Relaxed structures from a DFT study of a regular Ga-O bond near the interface of Al2O3 on Ga-terminated GaAs(001)

They can include metastable forms and reference structures, such as a clean host or a free molecule. Learned potentials proposed many of the starting structures, and made any amorphous part.

A reaction's end (Al56As48Ga56H4O95), relaxed in r2SCAN:
259
Lattice="11.3358 0 0 0 11.3358 0 -0.0466 0.1965 31.2178" pbc="T T T"
Ga 8.666 8.695 0.165
Ga 2.573 8.819 0.238
Ga 8.164 2.74 0.266
O 1.732 4.084 0.256
Ga 5.794 5.501 0.328
Ga 0.131 11.254 0.316
Ga 5.268 0.469 0.495
Ga 2.863 2.902 0.989
As 9.816 4.289 1.387
As 1.26 7.15 1.477
As 7.063 7.264 1.488
As 4.102 10.053 1.708
As 9.894 10.058 1.741
As 1.336 1.332 1.918
As 6.964 1.457 1.88
As 4.368 4.442 1.959
Ga 8.46 5.738 2.919
Ga 11.221 2.964 2.995
Ga 2.694 5.843 3.042
Ga 5.609 8.604 3.007
Ga 11.295 8.533 3.053
Ga 8.449 0.042 3.201
Ga 5.701 2.966 3.334
Ga 2.784 11.345 3.3
As 9.849 7.124 4.447
As 9.846 1.561 4.51
As 1.328 4.348 4.453
As 4.163 7.226 4.467
As 6.998 9.956 4.535
As 4.202 1.507 4.615
As 7.135 4.433 4.571
As 1.321 9.922 4.586
Ga 11.259 0.098 5.915
Ga 2.737 2.947 5.94
Ga 11.269 5.749 5.907
Ga 5.592 5.802 5.898
Ga 8.443 8.534 5.913
Ga 5.624 0.076 5.986
Ga 8.475 2.952 5.978
Ga 2.783 8.576 5.98
As 4.19 4.367 7.324
As 9.85 9.997 7.319
As 1.338 1.501 7.355
As 7.041 1.525 7.366
As 9.882 4.353 7.381
As 1.348 7.157 7.358
As 7.007 7.17 7.363
As 4.189 10.006 7.384
Ga 2.764 0.089 8.785
Ga 8.46 0.084 8.752
Ga 5.593 2.94 8.761
Ga 11.268 2.914 8.785
Ga 8.428 5.747 8.778
Ga 2.785 5.766 8.765
Ga 5.609 8.597 8.793
Ga 11.275 8.604 8.766
As 1.367 4.339 10.15
As 4.192 1.508 10.179
As 9.854 1.483 10.203
As 7.011 4.336 10.209
As 4.176 7.196 10.204
As 9.838 7.19 10.172
As 1.355 10.007 10.221
As 7.045 10.025 10.17
Ga 11.293 5.772 11.539
Ga 5.633 0.091 11.586
Ga 11.284 0.1 11.648
Ga 2.75 2.921 11.567
Ga 8.403 2.869 11.62
Ga 5.605 5.793 11.613
Ga 8.434 8.609 11.605
Ga 2.772 8.597 11.674
As 9.892 4.321 12.912
As 4.144 4.352 12.948
As 1.375 1.541 13.046
As 1.323 7.133 13.042
As 6.982 7.259 13.038
As 4.252 10.042 13.037
As 9.871 9.982 13.046
As 6.988 1.464 13.093
Ga 8.484 5.766 14.233
Ga 2.881 0.171 14.429
Ga 5.485 2.953 14.394
Ga 11.272 2.993 14.431
Ga 2.771 5.71 14.44
Ga 11.303 8.595 14.49
Ga 8.426 11.321 14.488
Ga 5.541 8.614 14.591
As 6.988 4.449 15.567
As 9.863 1.499 15.788
As 9.827 7.054 15.812
As 1.578 9.976 15.77
As 1.349 4.328 15.948
As 3.998 7.195 15.893
As 4.116 1.655 15.982
As 7.08 9.963 16.081
Ga 8.216 2.902 16.879
Ga 0.214 0.2 16.956
Ga 5.618 5.822 17.037
Ga 5.808 0.406 17.219
Ga 0.156 5.998 17.312
Ga 8.203 8.03 17.336
Ga 2.376 2.738 17.591
Ga 2.646 8.593 17.681
O 6.989 1.789 17.879
O 6.662 7.164 17.945
O 0.9 7.698 17.898
H 5.034 4.759 18.039
O 1.28 1.254 18.161
O 8.702 3.708 18.442
O 11.16 10.427 18.423
O 4.307 8.402 18.653
O 4.788 11.239 18.688
Al 11.1 8.718 18.808
O 11.245 5.116 18.918
O 9.422 8.021 18.85
O 2.821 3.902 18.991
O 2.313 9.999 19.214
Al 7.544 2.441 19.492
Al 5.82 7.624 19.534
Al 1.118 11.32 19.534
Al 10.025 3.888 19.662
Al 4.015 9.764 19.794
Al 5.208 0.801 20.106
O 6.394 3.791 20.072
Al 4.386 4.061 20.074
Al 1.381 4.769 20.107
O 4.917 6.074 20.219
O 6.921 0.76 20.315
O 9.137 2.306 20.293
O 0.331 3.192 20.32
O 1.878 6.612 20.282
O 7.347 6.915 20.394
O 6.063 9.308 20.443
Al 8.889 7.693 20.575
O 11.297 8.589 20.587
O 4.365 2.253 20.689
Al 7.241 5.204 20.804
O 10.912 11.281 20.784
O 1.867 0.964 20.941
O 9.05 4.913 20.857
Al 3.462 6.706 21.042
O 8.735 9.371 21.113
O 3.816 8.462 21.18
Al 7.331 10.507 21.201
O 4.269 11.037 21.179
Al 9.745 1.132 21.346
O 3.081 4.663 21.268
Al 0.567 7.07 21.414
Al 0.898 2.253 21.649
Al 10.401 9.803 21.6
O 0.316 5.287 21.658
Al 3.384 1.218 21.816
O 9.889 7.13 22.051
H 1.854 9.748 22.073
H 1.637 10.458 22.066
O 8.577 0.248 22.226
Al 5.031 9.267 22.258
Al 9.994 5.257 22.394
O 6.764 5.206 22.522
O 10.777 1.866 22.605
O 2.172 2.743 22.812
O 6.474 10.333 22.84
O 3.55 6.549 22.916
Al 2.982 4.492 23.029
O 1.061 7.673 23.025
O 6.053 7.866 23.029
O 6.674 2.105 23.258
O 9.022 3.852 23.311
Al 5.398 6.182 23.322
O 10.72 9.664 23.346
O 3.98 0.848 23.455
Al 7.231 3.791 23.504
O 4.633 4.368 23.612
O 3.768 9.38 23.645
Al 7.661 0.345 23.754
Al 10.648 7.618 23.831
Al 2.66 7.907 23.818
Al 9.846 2.455 23.998
O 10.636 5.82 24.029
Al 7.146 8.852 24.092
O 1.486 0.683 24.281
Al 5.334 1.612 24.271
Al 0.381 10.656 24.469
Al 3.086 10.881 24.456
Al 1.542 2.566 24.612
O 2.033 4.439 24.559
O 8.243 10.19 24.574
O 8.77 7.805 24.684
O 8.765 1.392 24.838
O 11.161 3.081 24.959
O 1.763 9.671 25.005
O 5.297 6.281 25.077
O 6.42 0.495 25.21
O 6.816 4.207 25.154
Al 5.005 4.448 25.403
Al 10.87 4.8 25.403
O 4.678 2.642 25.514
O 2.327 7.172 25.486
Al 9.482 9.382 25.503
O 11.017 8.158 25.581
O 6.118 8.949 25.625
O 10.615 10.771 25.827
O 3.984 11.388 25.94
Al 2.246 5.449 26.026
Al 1.331 8.455 26.238
O 9.391 5.124 26.334
Al 5.853 7.329 26.342
Al 7.793 1.147 26.418
O 2.03 2.302 26.375
Al 5.648 10.518 26.372
Al 8.963 7.094 26.504
Al 3.705 1.725 26.604
O 3.759 4.855 26.65
Al 7.603 4.564 26.711
O 0.626 5.223 26.744
O 7.339 6.499 26.818
O 7.925 2.778 27.041
O 8.875 8.908 27.098
O 4.612 7.227 27.586
Al 10.543 11.084 27.555
O 6.682 11.488 27.614
O 9.078 0.68 27.802
Al 0.865 2.296 27.775
O 6.054 4.521 27.801
O 2.089 9.014 27.756
O 4.83 9.832 27.851
O 0.705 0.551 28.022
O 10.676 3.156 27.993
O 9.945 6.911 27.999
Al 10.402 5.168 28.103
O 4.353 1.676 28.22
Al 4.512 5.531 28.264
Al 9.016 2.648 28.432
Al 3.746 8.531 28.393
O 11.011 9.694 28.512
O 8.633 4.508 28.755
Al 9.657 8.543 28.767
Al 4.834 11.31 28.774
Al 1.426 10.35 28.92
O 1.863 2.834 29.124
O 3.039 5.376 29.123
Al 7.694 11.45 29.22
Al 6.956 4.856 29.292
O 3.026 11.288 29.295
Al 3.14 1.716 29.538
O 0.102 5.342 29.585
O 5.69 6.034 29.732
O 8.426 9.837 29.713
Al 1.716 4.572 29.798
O 8.287 1.842 29.88
O 3.513 8.475 30.072
O 6.011 11.446 30.089
H 10.777 0.957 30.398
O 9.785 7.722 30.473
O 1.174 10.14 30.706
O 6.903 4.219 30.927
O 3.943 1.971 31.061
Ga 10.859 6.256 31.142

A reaction's end (Al56As48Ga56H4O95), relaxed in r2SCAN:
259
Lattice="11.3358 0 0 0 11.3358 0 -0.0466 0.1965 31.2178" pbc="T T T"
Ga 8.659 8.706 0.171
Ga 2.568 8.827 0.243
Ga 8.162 2.751 0.273
O 1.741 4.106 0.266
Ga 5.791 5.507 0.339
Ga 0.124 11.261 0.319
Ga 5.269 0.477 0.503
Ga 2.864 2.914 0.997
As 9.816 4.296 1.386
As 1.26 7.156 1.477
As 7.063 7.271 1.487
As 4.102 10.059 1.706
As 9.893 10.064 1.743
As 1.336 1.338 1.911
As 6.969 1.462 1.882
As 4.372 4.446 1.968
Ga 8.462 5.744 2.918
Ga 11.223 2.969 2.992
Ga 2.695 5.848 3.041
Ga 5.611 8.61 3.004
Ga 11.298 8.539 3.053
Ga 8.453 0.046 3.203
Ga 5.706 2.967 3.337
Ga 2.785 11.352 3.294
As 1.333 4.349 4.446
As 9.855 7.126 4.44
As 9.854 1.564 4.503
As 4.17 7.229 4.458
As 7.003 9.957 4.529
As 4.206 1.508 4.609
As 7.143 4.436 4.565
As 1.327 9.926 4.577
Ga 11.267 0.1 5.908
Ga 2.744 2.947 5.934
Ga 5.601 5.805 5.888
Ga 11.275 5.75 5.898
Ga 8.451 8.535 5.906
Ga 5.629 0.076 5.978
Ga 8.485 2.954 5.968
Ga 2.792 8.578 5.966
As 1.348 1.498 7.344
As 7.051 1.524 7.348
As 4.202 4.368 7.307
As 1.362 7.157 7.338
As 9.862 9.996 7.306
As 9.893 4.351 7.368
As 7.019 7.167 7.352
As 4.198 10 7.37
Ga 8.47 0.084 8.733
Ga 5.608 2.941 8.742
Ga 2.797 5.765 8.746
Ga 11.295 8.603 8.747
Ga 2.774 0.079 8.77
Ga 11.278 2.912 8.773
Ga 8.442 5.744 8.766
Ga 5.62 8.593 8.778
As 4.211 1.501 10.145
As 1.385 4.337 10.125
As 9.868 7.18 10.145
As 7.06 10.019 10.144
As 9.863 1.48 10.183
As 7.027 4.329 10.194
As 4.19 7.186 10.187
As 1.369 9.998 10.209
Ga 2.764 2.903 11.526
Ga -0.015 5.768 11.525
Ga 5.653 0.092 11.556
Ga 11.289 0.094 11.628
Ga 8.421 2.865 11.61
Ga 5.616 5.781 11.595
Ga 8.465 8.603 11.562
Ga 2.791 8.582 11.661
As 4.162 4.312 12.914
As 9.92 4.312 12.895
As 1.38 1.544 13.002
As 1.335 7.13 13.035
As 7.026 7.249 12.988
As 9.877 9.971 13.017
As 4.253 10.069 12.996
As 7.01 1.448 13.078
Ga 8.52 5.764 14.21
Ga 2.802 0.123 14.407
Ga 5.497 2.921 14.38
Ga 11.288 2.966 14.418
Ga 2.778 5.656 14.39
Ga 0.02 8.657 14.482
Ga 5.628 8.678 14.481
Ga 8.469 11.324 14.478
As 7.065 4.38 15.526
As 4.177 7.136 15.677
As 9.933 1.445 15.811
As 9.855 7.059 15.785
As 1.686 9.863 15.797
As 1.357 4.295 15.942
As 4.102 1.619 15.95
As 7.106 9.963 16.067
Ga 0.34 0.109 16.931
Ga 8.257 2.831 16.869
Ga 5.717 5.774 16.952
Ga 5.78 0.376 17.194
Ga 0.13 5.943 17.306
Ga 8.229 8.013 17.309
Ga 2.412 2.709 17.588
Ga 2.897 7.414 17.744
O 6.973 1.758 17.871
O 6.697 7.136 17.929
O 0.905 7.638 17.869
H 5.051 4.806 17.992
H 2.815 5.895 18.049
O 1.339 1.21 18.197
O 8.701 3.659 18.444
O 11.235 10.41 18.453
O 4.296 8.274 18.689
O 4.745 11.184 18.689
O 9.46 8.002 18.85
Al 11.143 8.69 18.77
O 11.248 5.066 18.933
O 2.833 3.79 19.055
Al 7.536 2.423 19.476
Al 5.846 7.551 19.523
O 2.279 10.045 19.634
Al 1.03 11.416 19.616
Al 10.013 3.863 19.68
Al 4.125 9.704 19.758
Al 5.21 0.768 20.095
O 6.376 3.757 20.08
Al 4.376 4.009 20.118
Al 1.377 4.737 20.125
H 1.925 9.348 20.209
O 6.92 0.724 20.289
O 9.101 2.316 20.336
O 4.936 6.025 20.264
O 1.872 6.618 20.33
O 0.314 3.154 20.368
O 7.351 6.889 20.397
O 6.054 9.282 20.374
Al 8.886 7.675 20.549
O 0.046 8.63 20.578
O 4.363 2.199 20.715
Al 7.214 5.18 20.815
O 10.866 11.31 20.784
O 9.036 4.91 20.864
O 1.83 0.945 21.066
Al 3.47 6.673 21.075
O 8.736 9.354 21.092
O 3.814 8.438 21.183
Al 7.322 10.482 21.186
O 4.324 10.993 21.204
O 3.071 4.655 21.295
Al 9.712 1.15 21.39
Al 0.544 7.062 21.44
Al 10.398 9.804 21.577
Al 0.885 2.268 21.737
O 0.313 5.27 21.676
Al 3.403 1.137 21.819
O 9.921 7.143 22.01
O 8.544 0.231 22.228
Al 4.98 9.282 22.276
Al 9.984 5.251 22.397
O 6.746 5.202 22.533
O 10.747 1.852 22.658
O 6.46 10.305 22.827
O 2.122 2.806 22.889
O 3.52 6.553 22.944
O 1.034 7.688 23.042
O 6.01 7.869 23.035
Al 2.944 4.514 23.068
O 6.655 2.112 23.262
O 9.01 3.857 23.322
Al 5.376 6.18 23.339
O 10.743 9.705 23.313
O 3.961 0.854 23.473
Al 7.221 3.794 23.518
O 4.605 4.38 23.636
O 3.695 9.416 23.628
Al 7.639 0.351 23.757
Al 10.632 7.636 23.841
Al 2.626 7.923 23.826
Al 9.827 2.473 24.04
O 10.609 5.839 24.027
Al 7.121 8.861 24.083
O 1.469 0.71 24.309
Al 5.315 1.63 24.28
Al 0.353 10.69 24.476
Al 3.047 10.91 24.489
O 1.994 4.494 24.606
O 8.223 10.196 24.571
Al 1.523 2.604 24.654
O 8.761 7.82 24.668
O 8.738 1.399 24.847
O 11.141 3.105 24.994
O 1.727 9.704 25.034
O 5.288 6.289 25.091
O 6.396 0.499 25.206
O 6.805 4.215 25.163
Al 4.995 4.46 25.424
Al 10.876 4.833 25.411
O 4.667 2.653 25.531
O 2.311 7.206 25.506
Al 9.451 9.395 25.517
O 10.993 8.178 25.586
O 6.095 8.963 25.62
O 10.579 10.789 25.828
O 3.964 11.404 25.96
Al 2.236 5.489 26.068
O 9.384 5.145 26.332
Al 5.844 7.343 26.349
Al 1.305 8.482 26.257
Al 7.775 1.158 26.427
O 2.021 2.327 26.403
Al 5.633 10.53 26.379
Al 8.956 7.101 26.509
Al 3.694 1.741 26.626
Al 7.598 4.579 26.72
O 3.749 4.871 26.666
O 0.607 5.263 26.771
O 7.33 6.512 26.818
O 7.917 2.79 27.043
O 8.847 8.911 27.102
O 4.606 7.242 27.594
Al 10.53 11.101 27.559
O 6.673 11.499 27.612
O 9.066 0.694 27.808
Al 0.854 2.31 27.8
O 6.042 4.534 27.801
O 2.078 9.028 27.771
O 4.82 9.845 27.858
O 0.693 0.563 28.026
O 10.667 3.171 28.006
O 9.935 6.927 28.006
Al 10.398 5.187 28.111
O 4.347 1.689 28.237
Al 4.5 5.548 28.277
Al 9.005 2.663 28.436
Al 3.737 8.543 28.401
O 10.997 9.703 28.501
O 8.617 4.525 28.746
Al 9.641 8.557 28.773
Al 4.818 11.318 28.787
Al 1.414 10.361 28.927
O 1.855 2.849 29.143
O 3.008 5.41 29.11
Al 7.685 11.463 29.224
Al 6.942 4.862 29.297
O 3.011 11.303 29.303
Al 3.133 1.729 29.555
O 0.089 5.353 29.597
O 5.67 6.033 29.74
O 8.419 9.849 29.715
Al 1.706 4.592 29.809
O 8.276 1.856 29.882
O 3.517 8.489 30.08
O 6.006 11.454 30.09
H 10.769 0.958 30.395
O 9.778 7.735 30.476
O 1.161 10.141 30.707
O 6.9 4.229 30.931
O 3.947 1.982 31.069
Ga 10.851 6.272 31.152
